Relaxed point defects in Hf3WMoP6O24 (R3)

Each is one defect in a periodic cell, named by the atoms that it adds and removes. Nearby atoms may have rearranged, and its site needn't be the most stable one. Unless it was free, the lattice is the bulk crystal's, which may come from another functional.

One W vacancy (Hf12Mo4O96P24W3), relaxed in r2SCAN+U:
139
Lattice="-8.8231 -5.094 7.2099 0 10.1881 7.2099 -17.6463 10.1881 7.2099" pbc="T T T"
O -1.65 0.254 1.147
P -2.55 0.134 2.35
O -3.528 1.407 2.412
W -4.413 2.558 4.041
O -5.151 -0.95 4.433
O -7.127 4.95 4.485
O -0.7 6.488 4.684
O -4.911 1.171 5.642
P -5.582 -0.283 5.718
O -5.326 3.74 5.667
P -6.286 5.005 5.742
O -7.087 -0.061 5.774
O -9.552 1.571 5.789
P -10.161 2.96 5.763
O -5.42 6.248 5.818
P -10.019 7.358 5.752
O -11.523 7.548 5.813
P -1.218 7.274 5.872
O -2.738 7.395 5.872
O -9.782 3.707 7.023
O -7.139 4.915 7.002
O -9.528 6.682 7.004
Hf -13.242 2.543 7.253
O -6.119 2.523 8.14
O -14.971 2.706 8.24
O -12.383 3.973 8.248
Mo -8.782 5.115 8.158
O -8.037 8.776 8.222
O -12.539 0.996 8.304
O -16.98 8.615 8.286
O -10.532 10.375 8.327
O -16.594 11.511 8.359
O -7.863 1.354 9.422
P -6.977 2.599 9.436
O -7.824 3.843 9.426
O -10.338 4.861 9.385
O -8.163 6.53 9.362
O -6.091 7.86 9.421
O -3.424 9.091 9.449
O -10.561 0.122 9.496
P -15.791 2.648 9.53
P -11.845 4.728 9.492
O -12.488 6.107 9.478
O -14.97 7.77 9.467
P -16.478 7.933 9.533
P -7.605 7.95 9.459
O -12.292 9.071 9.469
P -7.494 12.375 9.504
P -12.055 0.298 9.582
O -16.726 3.931 9.597
O -17.105 6.463 9.619
P -11.407 10.291 9.591
P -16.28 12.336 9.587
O -5.91 12.517 9.605
O -12.727 -1.13 9.66
O -12.303 11.569 9.706
O -14.724 12.568 9.714
Hf -8.804 -0.002 10.545
Hf -13.247 7.63 10.55
Hf -4.422 7.658 10.554
O -14.911 2.706 10.75
O -12.24 3.925 10.728
O -8.138 8.644 10.703
O -7.926 11.572 10.698
O -12.529 1.032 10.805
O -16.941 8.649 10.789
O -10.536 10.278 10.819
O -19.405 10.389 10.858
O -16.688 11.606 10.857
W -17.663 5.112 11.245
W -13.241 12.745 11.27
O -18.378 1.555 11.697
O -14.225 6.199 11.66
O -20.346 7.604 11.692
O -9.796 13.914 11.713
O -15.914 15.133 11.666
O -22.93 6.332 11.832
O -14.065 9.112 11.766
O -18.519 13.843 11.769
O -11.7 7.589 11.911
Hf -13.216 2.594 11.98
Hf -17.671 10.188 11.964
Hf -8.823 10.154 11.956
O -18.619 6.254 12.826
O -18.195 3.726 12.862
O -16.186 5.368 12.878
P -14.607 5.514 12.948
O -13.767 11.297 12.888
O -20.559 12.999 12.868
O -11.747 12.966 12.903
O -14.208 13.873 12.903
O -22.831 4.08 12.982
P -19.519 7.572 12.956
P -14.478 9.888 12.983
P -18.984 13.098 12.984
P -15.123 15.177 12.951
O -14.192 16.369 13.039
O -14.019 4.115 13.058
P -23.351 5.521 13.064
P -10.76 7.626 13.1
O -18.545 8.737 13.051
O -9.861 8.855 13.1
O -15.967 10.103 13.112
O -18.426 11.702 13.132
O -9.421 3.553 13.157
O -9.919 6.375 13.167
O -14.201 6.307 14.177
O -20.303 7.509 14.232
O -22.773 9.207 14.173
O -16.012 15.141 14.184
Hf -8.798 5.119 14.318
O -22.788 6.111 14.337
O -14.021 9.211 14.299
O -18.642 13.845 14.296
O -11.603 7.755 14.42
O -18.544 16.674 14.404
Hf -17.697 5.143 14.451
Hf -22.039 12.696 14.473
Mo -13.282 7.713 15.322
Mo -17.702 15.233 15.315
O -16.663 6.57 15.403
Mo -22.032 7.669 15.359
O -21.326 11.157 15.499
O -21.088 14.107 15.524
O -16.884 8.677 16.644
O -19.327 10.29 16.61
O -21.305 16.303 16.633
O -25.77 8.604 16.673
O -16.687 11.627 16.655
P -20.822 10.476 16.783
P -20.721 14.919 16.777
O -21.492 9.071 16.936
O -19.141 15.047 16.857
Hf -17.658 10.206 17.762
O -23.667 12.773 17.832
O -21.2 11.275 17.997
O -21.12 14.191 18.026
Hf -22.098 12.747 19.165
O -24.877 15.626 20.315
